Relaxed surfaces of NaCdIn2P3O12 (C2/c)

Miller indices refer to the conventional cell with roughly a = 12.5 Å, b = 12.9 Å, c = 6.5 Å, beta = 115.2°. A slab's termination, or an adsorbate's site, needn't be the most stable one. Unless it was free, the lattice is the bulk crystal's, which may come from another functional.

A (110) slab (4 Cd, 8 In, 4 Na, 48 O and 12 P atoms), relaxed in r2SCAN+rVV10:
76
Lattice="6.5782 0 0 2.6608 8.5892 0 0 0 31.6912" pbc="T T F"
O 6.191 4.208 7.532
O 3.638 4.267 7.453
In 1.622 4.394 8.061
P 4.891 4.5 8.364
O 4.979 5.963 8.815
O 6.447 1.222 8.859
O 1.962 6.179 8.965
O 1.682 2.96 9.507
O 2.217 0.587 9.572
Cd 4.398 1.38 9.645
O 4.782 3.576 9.589
P 1.02 1.575 9.76
O 7.039 7.707 10.251
P 8.208 6.699 10.361
In 4.977 7.216 10.433
O 2.866 7.51 10.861
O 0.582 1.697 11.252
O 7.873 5.569 11.331
Na 2.414 3.517 11.736
Na 5.786 3.592 11.672
O 4.099 1.785 11.866
O 4.907 5.739 11.956
O 5.125 8.486 12.371
In 0.345 0.168 12.726
P 3.705 0.698 12.874
O 7.516 8.258 13.026
P 4.306 5.748 13.37
O 7.347 3.727 13.523
O 3.724 4.331 13.548
Cd 7.59 6.004 13.577
O 3.168 6.771 13.577
O 3.336 1.312 14.219
O 6.627 1.446 14.321
O 5.445 6.084 14.362
P 6.979 2.868 14.735
In 3.605 3.073 15.264
O 5.728 3.467 15.459
O 1.542 2.873 15.784
O 7.697 5.716 15.907
O 3.511 5.122 16.233
In 5.634 5.517 16.427
P 2.26 5.722 16.956
O 3.794 2.505 17.329
O 2.612 7.143 17.37
O 5.903 7.277 17.472
O 6.071 1.818 18.114
Cd 1.649 2.585 18.114
O 5.515 4.258 18.143
O 1.892 4.862 18.168
P 4.933 2.841 18.321
O 1.723 0.331 18.665
P 5.534 7.891 18.818
In 8.894 8.421 18.965
O 4.114 0.103 19.32
O 4.332 2.851 19.735
O 5.14 6.805 19.825
Na 3.453 4.998 20.019
Na 6.825 5.072 19.955
O 1.366 3.02 20.36
O 8.657 6.892 20.439
O 6.373 1.079 20.831
In 4.262 1.373 21.258
P 1.031 1.89 21.331
O 2.2 0.882 21.44
P 8.219 7.014 21.931
Cd 4.841 7.21 22.046
O 4.457 5.013 22.102
O 7.022 8.002 22.119
O 7.557 5.629 22.184
O 7.277 2.41 22.726
O 2.792 7.367 22.832
O 4.26 2.626 22.877
P 4.348 4.089 23.327
In 7.617 4.196 23.63
O 5.601 4.322 24.238
O 3.048 4.381 24.159

A (100) slab (4 Cd, 8 In, 4 Na, 48 O and 12 P atoms), relaxed in r2SCAN+rVV10:
76
Lattice="6.5782 0 0 0 12.949 0 0 0 27.8667" pbc="T T F"
O 1.932 6.297 7.4
O 5.221 6.652 7.4
O 0.648 4.153 7.675
O 3.214 4.166 7.702
O 3.937 8.796 7.675
O 6.503 8.783 7.702
In 5.212 4.724 8.004
In 1.923 8.225 8.004
P 1.921 4.935 8.126
P 5.21 8.014 8.126
O 1.895 5.151 9.652
O 5.184 7.798 9.652
O 5.444 4.62 10.024
O 2.155 8.329 10.024
O 3.704 2.844 10.667
O 0.415 10.105 10.667
Cd 1.666 3.472 11.144
P 4.849 3.705 11.131
P 1.56 9.244 11.131
Cd 4.955 9.477 11.144
Na 3.02 6.491 11.293
Na 6.309 6.458 11.293
O 6.068 2.841 11.6
O 2.779 10.108 11.6
O 4.418 4.747 12.202
O 1.129 8.202 12.202
O 1.395 5.215 12.567
O 4.684 7.734 12.567
O 1.732 2.117 13.051
O 5.021 10.832 13.051
O 3.25 0.091 13.191
O 6.539 12.858 13.191
In 6.244 1.926 13.551
In 2.955 11.023 13.551
O 4.126 2.369 13.682
O 0.837 10.58 13.682
P 2.886 1.427 13.821
P 6.175 11.522 13.821
P 1.032 5.047 14.046
P 4.321 7.902 14.046
O 6.37 4.106 14.185
O 3.081 8.843 14.185
In 4.251 4.548 14.316
In 0.962 8.401 14.316
O 0.667 6.383 14.676
O 3.956 6.566 14.676
O 2.185 4.358 14.816
O 5.474 8.591 14.816
O 2.522 1.259 15.3
O 5.811 11.69 15.3
O 6.077 1.728 15.664
O 2.788 11.221 15.664
O 4.427 3.633 16.267
O 1.138 9.316 16.267
Na 4.186 0.017 16.574
Na 0.897 12.932 16.574
P 5.646 2.77 16.735
Cd 2.251 3.003 16.723
Cd 5.54 9.946 16.723
P 2.357 10.179 16.735
O 0.213 3.631 17.2
O 3.502 9.318 17.2
O 5.052 1.855 17.843
O 1.763 11.094 17.843
O 2.023 1.324 18.214
O 5.312 11.625 18.214
P 1.996 1.539 19.741
P 5.285 11.41 19.741
In 5.283 1.751 19.863
In 1.994 11.198 19.863
O 0.703 2.308 20.165
O 3.269 2.322 20.192
O 3.993 10.641 20.165
O 6.559 10.627 20.192
O 1.986 0.177 20.467
O 5.275 12.772 20.467

A (310) slab (6 Cd, 12 In, 6 Na, 72 O and 18 P atoms), relaxed in r2SCAN+rVV10 with the first 53 atoms held:
114
Lattice="6.5782 0 0 2.6608 20.2269 0 0 0 27.7094" pbc="T T F"
O 7.829 15.639 11.527
Cd 4.305 11.075 11.689
P 7.594 11.377 11.776
O 7.486 18.736 11.891
O 1.125 5.217 12.009
O 2.156 10.364 12.024
O 4.897 16.029 12.025
P 0.4 2.131 12.113
O 3.335 0.515 12.291
O 6.624 0.668 12.335
In 3.598 2.548 12.516
O 5.726 2.979 12.516
Na 2.661 14.01 12.541
Na 5.95 14.01 12.541
O 3.513 4.813 12.567
In 5.641 5.245 12.566
O 2.615 7.124 12.747
O 5.904 7.278 12.792
P 2.261 5.661 12.97
O 1.536 2.575 13.073
O 7.003 11.99 13.057
O 3.165 17.655 13.058
O 4.414 9.283 13.191
P 4.305 16.642 13.306
Cd 7.594 16.944 13.394
In 2.352 8.961 13.646
O 4.071 12.38 13.555
P 5.55 8.393 13.764
O 6.802 9.326 13.878
O 3.714 15.438 14.059
O 5.445 17.364 14.058
O 7.36 14.842 14.271
O 1.879 5.385 14.425
O 3.794 2.863 14.637
O 5.525 4.789 14.637
O 2.437 10.901 14.818
P 3.689 11.834 14.932
In 6.887 11.266 15.049
O 5.168 7.847 15.14
Cd 1.645 3.283 15.302
P 4.934 3.585 15.39
O 4.825 10.944 15.505
O 6.074 2.572 15.638
O 2.236 8.237 15.638
O 7.703 17.652 15.623
P 6.978 14.565 15.726
O 3.335 12.949 15.904
O 6.624 13.103 15.949
In 3.598 14.982 16.129
O 5.726 15.414 16.129
Na 3.289 6.217 16.154
Na 6.578 6.217 16.154
O 3.513 17.248 16.18
O 1.914 0.092 7.447
O 8.925 18.93 7.478
Cd 6.834 18.81 8.126
P 3.676 19.319 8.147
O 4.645 18.067 8.358
O 5.228 3.604 8.479
O 3.561 12.767 8.568
O 6.116 12.782 8.671
In 8.124 13.141 9.075
O 4.875 14.903 9.057
O 8.459 15.149 9.126
Na 2.388 1.444 9.266
Na 5.663 1.5 9.293
O 3.044 4.827 9.253
P 4.807 13.39 9.288
O 3.287 19.956 9.537
P 4.352 4.101 9.613
O 6.93 17.055 9.61
Cd 0.961 4.541 9.845
O 6.716 20.134 9.942
In 4.855 16.722 9.992
P 8.119 16.227 10.151
O 2.761 17.192 10.241
O 3.915 2.827 10.439
O 5.352 5.02 10.455
O 0.793 2.428 10.656
O 4.69 13.098 10.795
O 6.466 10.748 10.988
O 1.711 12.563 11.037
O 5.094 18.665 11.231
P 6.333 19.602 11.338
In 2.975 19.074 11.429
In 5.646 17.697 16.118
O 2.633 19.583 16.162
O 2.02 1.508 16.48
P 8.812 18.155 16.619
O 4.326 4.176 16.674
O 7.049 9.838 16.689
O 8.138 15 16.651
O 5.993 19.581 16.721
P 1.689 8.892 16.94
Cd 4.819 9.113 16.963
O 1.241 4.532 17.23
In 6.566 1.047 17.302
P 2.814 0.593 17.46
O 1.061 7.674 17.697
O 2.8 9.581 17.693
O 4.173 1.301 17.914
O 4.552 7.045 17.885
O 8.422 18.009 18.03
O 1.762 0.276 18.516
O 6.422 2.838 18.554
In 4.287 3.359 18.584
P 1.074 3.871 18.601
O 2.292 3.069 19.031
P 4.437 6.682 19.379
O 4.396 5.154 19.562
In 1.102 6.914 19.599
O 0.717 4.911 19.663
O 3.12 7.252 20.005
O 5.672 7.292 20.121

A (110) slab (6 Cd, 12 In, 6 Na, 72 O and 18 P atoms), relaxed in r2SCAN+rVV10 with the first 44 atoms held:
114
Lattice="6.5782 0 0 2.6608 8.5892 0 0 0 40.2002" pbc="T T F"
In 3.598 3.082 15.255
O 5.726 3.474 15.437
O 1.536 2.872 15.772
O 7.703 5.717 15.919
O 3.513 5.116 16.255
In 5.641 5.507 16.436
P 2.261 5.716 16.977
O 3.794 2.476 17.313
O 2.615 7.137 17.39
O 5.904 7.257 17.495
O 6.074 1.791 18.098
Cd 1.645 2.577 18.092
O 5.525 4.223 18.122
O 1.879 4.853 18.181
P 4.934 2.814 18.299
O 1.754 0.319 18.701
P 5.55 7.86 18.846
In 8.93 8.425 18.979
O 4.142 0.069 19.342
O 4.342 2.831 19.719
O 5.168 6.785 19.866
Na 3.289 4.88 20.1
Na 6.578 4.88 20.1
O 1.41 2.975 20.334
O 2.236 6.929 20.481
O 6.354 1.103 20.858
In 4.227 1.336 21.221
P 1.028 1.901 21.354
O 2.164 0.852 21.499
P 8.223 6.947 21.901
O 4.699 4.908 22.019
O 7.631 5.538 22.078
Cd 4.934 7.184 22.108
O 7.083 7.97 22.102
O 7.252 2.504 22.705
O 3.963 2.624 22.81
O 2.784 7.285 22.888
P 4.317 4.045 23.223
In 7.516 4.254 23.764
O 3.065 4.645 23.946
O 5.453 4.044 24.281
O 5.043 6.888 24.428
O 7.431 6.287 24.763
In 2.98 6.679 24.945
O 3.638 4.271 7.45
O 6.19 4.212 7.529
In 1.621 4.395 8.057
P 4.891 4.503 8.361
O 4.979 5.966 8.813
O 6.447 1.225 8.855
O 1.961 6.179 8.964
O 1.685 2.961 9.501
O 2.216 0.587 9.567
Cd 4.398 1.382 9.641
O 4.781 3.579 9.586
P 1.021 1.577 9.754
O 7.041 7.71 10.248
P 8.207 6.701 10.359
In 4.979 7.219 10.432
O 2.868 7.511 10.857
O 0.584 1.7 11.246
O 7.871 5.574 11.332
Na 2.415 3.521 11.731
Na 5.789 3.597 11.667
O 4.1 1.789 11.862
O 4.914 5.747 11.961
O 5.123 8.492 12.366
In 0.342 0.17 12.718
P 3.704 0.703 12.869
O 7.513 8.261 13.021
P 4.309 5.757 13.374
O 7.35 3.732 13.513
O 3.722 4.341 13.546
Cd 7.59 6.009 13.583
O 3.169 6.778 13.578
O 3.334 1.317 14.214
O 6.622 1.451 14.307
O 5.444 6.089 14.372
P 6.976 2.871 14.721
P 6.181 6.89 25.479
O 7.712 3.672 25.828
O 6.534 8.31 25.893
O 3.244 8.444 25.986
O 3.409 2.982 26.622
Cd 5.566 3.752 26.617
O 2.857 5.42 26.654
O 5.806 6.029 26.688
P 2.27 4.004 26.826
O 5.643 1.5 27.179
P 0.213 0.469 27.331
In 3.575 1.002 27.482
O 1.455 1.269 27.834
O 1.664 4.014 28.239
O 2.479 7.972 28.338
Na 4.163 6.24 28.47
Na 7.367 6.164 28.533
O 5.285 4.187 28.868
O 5.995 8.06 28.954
O 3.71 2.25 29.343
In 1.599 2.542 29.768
P 4.949 3.06 29.841
O 6.116 2.051 29.952
P 5.558 8.184 30.446
O 1.701 0.585 30.634
O 8.375 6.182 30.614
Cd 8.759 8.379 30.56
O 4.893 6.8 30.699
O 4.617 3.582 31.236
O 6.71 8.536 31.346
O 1.599 3.795 31.387
P 1.688 5.257 31.839
In 4.957 5.365 32.143
O 6.966 5.549 32.671
O 2.941 5.49 32.75
